Relaxed point defects in Pr3VO7 (P63)

Each is one defect in a periodic cell, named by the atoms that it adds and removes. Nearby atoms may have rearranged, and its site needn't be the most stable one. Unless it was free, the lattice is the bulk crystal's, which may come from another functional.

Ca in place of one Pr atom (CaO42Pr17V6, charge +1), loosely relaxed in r2SCAN:
66
Lattice="8.6952 0 -4.8617 -4.3476 7.5302 -4.8617 4.3476 7.5302 4.8617" pbc="T T T"
O 4.92 8.485 -8.373
O 3.421 8.175 -8.322
Pr 4.905 4.948 -6.012
O 2.882 6.189 -5.973
O 6.246 6.908 -5.994
Pr 2.048 8.415 -6.004
Pr 6.154 9.263 -5.987
O 3.933 9.634 -5.78
O 3.185 3.492 -4.68
O 0.006 5.118 -4.707
O 8.694 5.094 -4.737
O 8.397 8.507 -4.699
O 1.392 10.538 -4.673
O 7.454 11.069 -4.671
O 4.379 12.537 -4.698
O 5.882 2.944 -4.63
O -0.593 8.52 -4.518
V 4.37 2.459 -3.959
V -0.121 10.08 -3.974
V 8.694 10.056 -4.009
Ca 8.087 2.918 -3.814
O 4.785 5.547 -3.559
Pr 2.435 5.794 -3.632
Pr -1.937 6.639 -3.615
Pr 6.845 6.735 -3.609
O 2.384 8.169 -3.611
O 5.849 8.906 -3.567
Pr 6.84 13.263 -3.645
Pr 3.776 10.15 -3.529
O 9.117 12.952 -3.538
O 9.884 3.947 -2.323
O 1.206 4.026 -2.31
O -1.487 4.533 -2.302
O 7.195 4.518 -2.257
O 9.011 6.525 -2.26
O 0.276 6.597 -2.29
O 8.736 10.014 -2.28
O -0.145 10.126 -2.26
O 4.757 14.194 -2.315
O 4.398 2.436 -2.241
O 5.572 11.569 -2.221
O 2.92 12.131 -2.247
V 0.012 5.049 -1.601
V 8.709 4.969 -1.565
V 4.416 12.668 -1.566
O -0.457 2.068 -1.276
Pr 10.641 8.356 -1.292
Pr 0.531 12.501 -1.255
Pr 1.81 1.715 -1.243
Pr 4.897 4.991 -1.195
Pr 1.854 8.319 -1.211
Pr 6.295 9.264 -1.2
O 2.837 6.192 -1.131
O 11.559 6.201 -1.101
O 6.274 6.917 -1.124
O 3.941 9.476 -1.143
O 1.892 14.427 -1.135
O 1.479 10.562 0.11
O 2.999 3.53 0.164
O 8.542 8.411 0.223
Pr 2.392 5.774 1.223
Pr 6.852 6.729 1.209
Pr 3.793 10.125 1.173
O 4.762 5.536 1.272
O 2.417 8.172 1.279
O 5.888 8.896 1.301

Ca in place of one Pr atom (CaO42Pr17V6, charge +3), loosely relaxed in r2SCAN:
66
Lattice="8.6952 0 -4.8617 -4.3476 7.5302 -4.8617 4.3476 7.5302 4.8617" pbc="T T T"
O 3.643 8.811 -7.272
Pr 6.41 9.296 -6.073
Pr 4.903 4.99 -6.009
O 2.802 6.147 -5.973
O 6.251 6.955 -5.991
Pr 1.669 8.217 -5.927
O 3.189 3.507 -4.665
O 0.008 5.079 -4.664
O 8.723 5.154 -4.71
O 8.403 8.521 -4.698
O 1.506 10.516 -4.685
O 7.515 11.083 -4.65
O 4.28 12.448 -4.667
O 5.884 2.998 -4.65
O -0.374 8.526 -4.594
V 4.397 2.489 -3.954
V -0.014 10.097 -3.963
V 8.726 10.054 -3.963
Ca 8.156 2.967 -3.924
O 5.763 8.948 -3.682
O 4.795 5.557 -3.557
Pr 2.454 5.735 -3.594
Pr -1.886 6.705 -3.62
Pr 6.822 6.773 -3.614
O 2.453 8.139 -3.635
O -2.846 8.906 -3.561
Pr 6.733 13.192 -3.612
O 9.073 13.115 -3.532
Pr 3.763 10.112 -3.429
O 7.137 0.666 -3.349
O 1.191 4.02 -2.251
O 0.295 6.624 -2.298
O 4.648 14.127 -2.284
O 4.385 2.459 -2.23
O 9.811 3.896 -2.184
O -1.484 4.538 -2.229
O 7.189 4.468 -2.238
O 8.989 6.55 -2.234
O 8.7 10.022 -2.243
O -0.036 10.081 -2.236
O 5.529 11.524 -2.194
O 2.859 12.059 -2.175
V 0.016 5.089 -1.575
V 8.658 5.006 -1.535
V 4.351 12.589 -1.515
Pr 10.594 8.365 -1.26
Pr 1.905 1.767 -1.21
O -0.419 2.001 -1.21
Pr 4.915 4.989 -1.182
Pr 1.862 8.287 -1.157
Pr 6.316 9.28 -1.169
O 3.918 9.497 -1.162
Pr 0.528 12.544 -1.186
O 2.846 6.179 -1.114
O 11.504 6.21 -1.055
O 6.275 6.936 -1.138
O 1.914 14.461 -1.131
O 3.134 3.557 0.173
O 8.527 8.439 0.239
O 1.504 10.602 0.206
Pr 6.81 6.731 1.243
Pr 3.81 10.114 1.234
O 4.763 5.522 1.32
Pr 2.399 5.766 1.255
O 2.409 8.162 1.293
O 5.868 8.901 1.264

Ca in place of one Pr atom (CaO42Pr17V6, charge +2, atomic moments summing to 0.9 μB), loosely relaxed in r2SCAN:
66
Lattice="8.6952 0 -4.8617 -4.3476 7.5302 -4.8617 4.3476 7.5302 4.8617" pbc="T T T"
O 3.646 8.827 -7.236
Pr 6.4 9.296 -6.061
Pr 4.897 4.999 -6.02
O 2.802 6.15 -5.961
O 6.255 6.96 -5.991
Pr 1.679 8.234 -5.95
O 5.878 3.013 -4.666
O 3.189 3.507 -4.674
O 0.006 5.08 -4.671
O 8.729 5.135 -4.711
O 8.396 8.52 -4.703
O 1.496 10.521 -4.688
O 7.511 11.082 -4.654
O 4.279 12.443 -4.669
O -0.387 8.533 -4.608
V 4.397 2.494 -3.963
V -0.024 10.096 -3.966
V 8.724 10.054 -3.97
Ca 8.139 2.939 -3.914
O 5.764 8.937 -3.667
O 4.794 5.562 -3.551
Pr 2.46 5.754 -3.604
Pr -1.885 6.692 -3.616
Pr 6.822 6.764 -3.616
O 2.445 8.151 -3.617
O -2.837 8.93 -3.555
Pr 6.773 13.23 -3.595
O 9.096 13.093 -3.52
Pr 3.761 10.097 -3.425
O 7.095 0.689 -3.316
O 1.2 4.023 -2.266
O 0.298 6.616 -2.297
O 8.7 10.014 -2.25
O 4.652 14.127 -2.291
O 4.369 2.475 -2.238
O 9.813 3.896 -2.181
O -1.476 4.538 -2.236
O 7.186 4.468 -2.243
O 8.991 6.545 -2.236
O -0.056 10.074 -2.239
O 5.539 11.525 -2.207
O 2.868 12.056 -2.179
V 0.024 5.078 -1.576
V 8.655 5.001 -1.536
V 4.364 12.589 -1.524
Pr 1.895 1.756 -1.229
O -0.415 2 -1.214
Pr 4.911 4.994 -1.184
Pr 1.862 8.289 -1.166
Pr 10.614 8.363 -1.248
Pr 6.318 9.274 -1.169
O 3.922 9.496 -1.163
Pr 0.531 12.545 -1.181
O 2.846 6.182 -1.099
O 11.515 6.207 -1.051
O 6.284 6.927 -1.129
O 1.914 14.456 -1.117
O 3.117 3.554 0.177
O 8.524 8.445 0.231
O 1.503 10.589 0.189
Pr 6.814 6.727 1.243
Pr 3.805 10.104 1.239
O 4.762 5.52 1.326
Pr 2.399 5.77 1.259
O 2.406 8.159 1.3
O 5.863 8.894 1.262

Ca in place of one Pr atom (CaO84Pr35V12, charge -1), relaxed in r2SCAN:
132
Lattice="8.6952 0 -9.7235 -4.3476 7.5302 -9.7235 4.3476 7.5302 9.7235" pbc="T T T"
Pr 2.411 5.815 -13.365
Pr 6.813 6.735 -13.362
Pr 3.82 10.076 -13.356
O 4.752 5.556 -13.283
O 2.433 8.17 -13.269
O 5.862 8.872 -13.263
O 7.201 4.507 -11.989
O 0.287 6.571 -11.986
O 5.549 11.526 -11.981
Pr 4.884 4.983 -10.924
Pr 1.881 8.339 -10.924
Pr 6.282 9.258 -10.919
O 2.841 6.188 -10.847
O 6.262 6.895 -10.843
O 3.943 9.505 -10.833
O 3.142 3.539 -9.562
O 0.006 5.008 -9.568
O 8.716 5.104 -9.58
O -0.267 8.482 -9.56
O 8.41 8.481 -9.559
O 1.497 10.569 -9.561
O 7.497 11.052 -9.561
O 4.347 12.547 -9.555
O 5.828 3.044 -9.549
V 4.35 2.518 -8.859
V 0.009 10.035 -8.864
V 8.699 10.033 -8.862
Ca 8.147 2.51 -8.499
Pr 2.417 5.791 -8.493
Pr -1.885 6.73 -8.494
Pr 6.83 6.702 -8.489
Pr 3.813 10.071 -8.488
Pr 6.767 13.327 -8.487
O 6.766 0.597 -8.435
O 4.754 5.558 -8.419
O 2.436 8.16 -8.411
O -2.825 8.846 -8.424
O 5.857 8.867 -8.41
O 9.111 13.062 -8.421
O 4.34 2.517 -7.131
O 1.201 3.991 -7.128
O 7.187 4.468 -7.15
O 8.976 6.536 -7.121
O 0.284 6.566 -7.129
O 0.019 10.043 -7.141
O 8.702 10.032 -7.137
O 5.549 11.524 -7.116
O 2.861 12.019 -7.119
V 8.68 4.963 -6.455
V -0.002 5.014 -6.43
V 4.347 12.552 -6.419
Pr 6.263 0.851 -6.115
Pr 4.893 4.976 -6.067
Pr 1.875 8.33 -6.06
Pr -2.455 9.276 -6.114
Pr 6.28 9.257 -6.061
Pr 9.231 12.515 -6.064
O 2.842 6.18 -5.988
O -2.44 6.888 -5.99
O 6.259 6.894 -5.984
O 3.937 9.501 -5.981
O 7.196 13.729 -5.991
O 8.293 1.995 -5.944
O 4.073 0.953 -4.701
O 5.839 3.044 -4.695
O 3.153 3.53 -4.693
O 0.001 5.013 -4.707
O 8.688 4.99 -4.722
O -0.292 8.483 -4.716
O 8.406 8.483 -4.697
O 1.479 10.561 -4.696
O 10.178 10.567 -4.694
O -1.21 11.064 -4.711
O 7.491 11.062 -4.702
O 4.348 12.549 -4.695
V 4.356 2.502 -3.996
V -0.017 10.033 -4.011
V 8.691 10.038 -3.999
O 1.5 1.354 -3.553
Pr -0.549 2.538 -3.612
O 4.765 5.555 -3.556
Pr 2.42 5.783 -3.63
Pr 11.106 5.794 -3.627
Pr 6.826 6.716 -3.634
O 2.436 8.155 -3.559
O 11.122 8.152 -3.563
O 5.855 8.868 -3.553
Pr 3.81 10.065 -3.628
O 0.413 13.086 -3.559
Pr 2.467 14.279 -3.612
O 4.36 2.508 -2.274
O 1.203 4.008 -2.257
O 7.21 4.493 -2.259
O 0.288 6.583 -2.293
O 8.983 6.569 -2.257
O -0.009 10.032 -2.285
O 8.687 10.047 -2.276
O 5.554 11.525 -2.27
O 2.864 12.017 -2.265
V -0.003 5.038 -1.568
V 8.697 5.02 -1.557
V 4.353 12.547 -1.569
O -0.432 1.991 -1.159
Pr 4.889 4.988 -1.196
Pr 1.875 8.322 -1.202
Pr 6.287 9.264 -1.198
Pr 0.538 12.512 -1.203
Pr 1.868 1.755 -1.139
O 2.849 6.185 -1.128
O 11.547 6.171 -1.13
O 6.269 6.897 -1.122
Pr 10.608 8.346 -1.149
O 3.937 9.498 -1.127
O 1.907 14.428 -1.128
O 3.159 3.536 0.163
O 8.402 8.495 0.166
O 1.49 10.559 0.155
Pr 2.401 5.779 1.237
Pr 6.82 6.729 1.238
Pr 3.805 10.059 1.236
O 4.764 5.558 1.305
O 2.423 8.153 1.303
O 5.847 8.873 1.309
O 1.214 3.983 2.568
O 8.977 6.57 2.607
O 2.859 12.011 2.598
Pr 4.888 4.989 3.666
O 2.853 6.186 3.735
O 6.265 6.903 3.742
Pr 1.876 8.32 3.666
Pr 6.277 9.27 3.673
O 3.93 9.498 3.731
